Relaxed surfaces of ZrGa2 (Cmmm)

Miller indices refer to the conventional cell with roughly a = 12.9 Å, b = 4.0 Å, c = 4.1 Å. A slab's termination, or an adsorbate's site, needn't be the most stable one. Unless it was free, the lattice is the bulk crystal's, which may come from another functional.

A (100) slab with N added as an adsorbate (Ga32NZr16), relaxed in r2SCAN with the first 24 atoms held:
49
Lattice="0 8.2619 0 -7.9609 -4.131 0 0 0 26.0826" pbc="T T F"
Ga -3.98 -2.065 6.368
Ga -3.98 2.065 6.368
Ga 0 2.065 6.368
Ga 0 6.196 6.368
Zr -5.971 0 6.676
Zr -1.99 0 6.676
Zr -5.971 4.131 6.676
Zr -1.99 4.131 6.676
Ga -5.971 -2.065 8.568
Ga -3.98 0 8.566
Ga 0 0 8.566
Ga -5.971 2.065 8.568
Ga -1.99 2.065 8.568
Ga -3.98 4.131 8.566
Ga 0 4.131 8.566
Ga -1.99 6.196 8.568
Zr -5.971 0 10.514
Zr -1.99 0 10.514
Zr -5.971 4.131 10.514
Zr -1.99 4.131 10.514
Ga -3.98 -2.065 10.847
Ga -3.98 2.065 10.847
Ga 0 2.065 10.847
Ga 0 6.196 10.847
Ga -5.966 -2.065 12.739
Ga -5.974 2.065 12.72
Ga -1.995 2.065 12.739
Ga -1.987 6.196 12.72
Zr -3.98 0 13.077
Zr 0 0.026 13.068
Zr -3.98 4.131 13.077
Zr 0 4.105 13.068
Ga 0 6.196 14.863
Ga -3.994 -2.065 15.015
Ga -5.972 0.025 15.047
Ga -1.989 -0.025 15.047
Ga -3.967 2.065 15.015
Ga 0 2.065 15.033
Ga -5.972 4.106 15.047
Ga -1.989 4.156 15.047
Zr -3.98 0 16.957
Zr -3.98 4.131 16.957
Zr 0 4.201 16.963
Zr 0 8.192 16.963
Ga -5.975 -2.065 17.2
Ga -1.986 2.065 17.2
Ga -5.924 2.065 17.524
Ga -2.037 6.196 17.524
N 0 6.196 17.773

A (100) slab with N added as an adsorbate (Ga32NZr16), relaxed in r2SCAN with the first 24 atoms held:
49
Lattice="0 8.2619 0 -7.9609 -4.131 0 0 0 26.0826" pbc="T T F"
Ga -3.98 -2.065 6.368
Ga -3.98 2.065 6.368
Ga 0 2.065 6.368
Ga 0 6.196 6.368
Zr -5.971 0 6.676
Zr -1.99 0 6.676
Zr -5.971 4.131 6.676
Zr -1.99 4.131 6.676
Ga -5.971 -2.065 8.568
Ga -3.98 0 8.566
Ga 0 0 8.566
Ga -5.971 2.065 8.568
Ga -1.99 2.065 8.568
Ga -3.98 4.131 8.566
Ga 0 4.131 8.566
Ga -1.99 6.196 8.568
Zr -5.971 0 10.514
Zr -1.99 0 10.514
Zr -5.971 4.131 10.514
Zr -1.99 4.131 10.514
Ga -3.98 -2.065 10.847
Ga -3.98 2.065 10.847
Ga 0 2.065 10.847
Ga 0 6.196 10.847
Ga -5.996 -2.065 12.704
Ga -5.945 2.065 12.732
Ga -2.016 2.065 12.732
Ga -1.965 6.196 12.704
Zr -3.98 -0.064 13.12
Zr 0 0 13.075
Zr 0 4.131 13.075
Zr -3.98 4.195 13.12
Ga -3.98 2.065 14.941
Ga -7.94 -2.065 15.019
Ga -5.993 0 15.045
Ga -1.968 0 15.045
Ga -5.993 4.131 15.045
Ga -1.968 4.131 15.045
Ga -0.021 6.196 15.019
Ga -3.98 -2.065 15.051
Zr -3.98 0.07 16.928
Zr -3.98 4.061 16.928
Zr 0 0 16.966
Zr 0 4.131 16.966
N -3.98 -2.065 17.25
Ga -6.012 2.065 17.2
Ga -1.949 2.065 17.2
Ga -6.035 -2.065 17.491
Ga -1.926 6.196 17.491
